Relaxed structures: Fm-3m KBr(100) on P42/mnm SnO2(110)

2 cells of KBr(100) on 2 of SnO2(110), with [010] along [001]; the film is strained by +2.7% and −2.1% in the plane and +0.2% along its normal. The learned potential PET-MAD placed the film on the substrate, for up to three pairs of terminations. DFT then relaxed up to 6 Å on each side of the interface, with the rest of the substrate held and the rest of the film rigid, and the same atoms of each slab alone.

The interface (12 Br, 12 K, 48 O and 24 Sn atoms), relaxed in r2SCAN+rVV10:
96
Lattice="6.4097 0 0 0 6.7203 0 0 0 51.2" pbc="T T F"
O 3.204 0 6.58
O 6.409 0 6.58
Sn 1.602 6.716 7.745
Sn 4.807 6.716 7.745
O 1.602 2.111 7.753
O 4.807 2.111 7.753
O 1.602 4.6 7.75
O 4.806 4.6 7.75
Sn 3.204 3.356 8.015
Sn 6.409 3.356 8.015
O 0.001 6.716 9.193
O 3.206 6.716 9.193
O -0.001 3.359 10.008
O 3.204 3.359 10.008
Sn 0 6.718 11.239
Sn 3.205 6.718 11.239
O 1.603 1.313 11.286
O 4.807 1.313 11.286
Sn 1.602 3.358 11.328
Sn 4.807 3.358 11.328
O 1.602 5.403 11.287
O 4.807 5.403 11.287
O 0 3.36 12.585
O 3.205 3.36 12.585
O 0 0 13.333
O 3.205 0 13.333
Sn 1.602 0 14.639
Sn 4.807 0 14.639
O 1.602 2.054 14.639
O 4.807 2.054 14.639
Sn 0 3.36 14.639
Sn 3.205 3.36 14.639
O 1.602 4.666 14.639
O 4.807 4.666 14.639
O 0 0 15.945
O 3.205 0 15.945
O 0 3.36 16.693
O 3.205 3.36 16.693
Sn 0 0 17.999
Sn 3.205 0 17.999
O 1.602 1.306 17.999
O 4.807 1.306 17.999
Sn 1.602 3.36 17.999
Sn 4.807 3.36 17.999
O 1.602 5.414 17.999
O 4.807 5.414 17.999
O 0 3.36 19.305
O 3.205 3.36 19.305
O 0 0 20.053
O 3.205 0 20.053
O 1.597 4.667 21.317
O 4.812 4.67 21.346
Sn 1.588 6.711 21.322
Sn 4.82 6.717 21.342
O 1.605 2.04 21.358
O 4.805 2.045 21.368
Sn 0.004 3.356 21.381
Sn 3.201 3.365 21.374
O 3.187 6.677 22.605
O 0.015 6.694 22.693
O 0.027 3.378 23.419
O 3.188 3.426 23.413
O 4.767 1.273 24.596
Sn 3.195 6.706 24.573
Sn 6.388 0.024 24.763
Sn 4.816 3.345 24.769
Sn 1.626 3.381 24.843
O 1.631 1.266 24.871
O 1.609 5.468 24.878
O 4.772 5.452 24.857
O 3.255 3.232 26.03
O 6.408 3.365 26.011
Br 5.862 0.486 27.444
K 2.429 1.695 28.072
K 5.463 4.196 28.241
Br 2.346 5.055 28.575
K 5.661 0.958 31.517
Br 2.456 1.265 31.478
Br 5.614 4.33 31.543
K 2.41 4.581 31.619
K 2.43 1.089 34.809
Br 5.635 1.089 34.809
Br 2.43 4.449 34.809
K 5.635 4.449 34.809
Br 2.43 1.089 38.09
K 5.635 1.089 38.09
K 2.43 4.449 38.09
Br 5.635 4.449 38.09
K 2.438 1.094 41.373
Br 5.642 1.091 41.36
Br 2.438 4.451 41.36
K 5.643 4.455 41.373
Br 2.432 1.091 44.65
K 5.637 1.09 44.619
K 2.432 4.45 44.619
Br 5.637 4.451 44.65

The strained slab of Fm-3m KBr(100) alone (12 Br and 12 K atoms), relaxed in r2SCAN+rVV10:
24
Lattice="6.4097 0 0 0 6.7203 0 0 0 30.24" pbc="T T F"
Br 5.634 1.047 6.919
Br 2.424 4.415 6.919
K 5.63 4.404 6.943
K 2.425 1.054 6.95
Br 2.418 1.062 10.209
K 5.626 1.056 10.195
K 2.422 4.424 10.197
Br 5.617 4.417 10.21
K 2.409 1.062 13.48
Br 5.614 1.062 13.48
Br 2.409 4.422 13.48
K 5.614 4.422 13.48
Br 2.409 1.062 16.761
K 5.614 1.062 16.761
K 2.409 4.422 16.761
Br 5.614 4.422 16.761
K 2.417 1.067 20.044
Br 5.621 1.063 20.031
Br 2.416 4.424 20.031
K 5.622 4.427 20.044
Br 2.411 1.063 23.321
K 5.616 1.063 23.29
K 2.411 4.423 23.29
Br 5.616 4.423 23.321
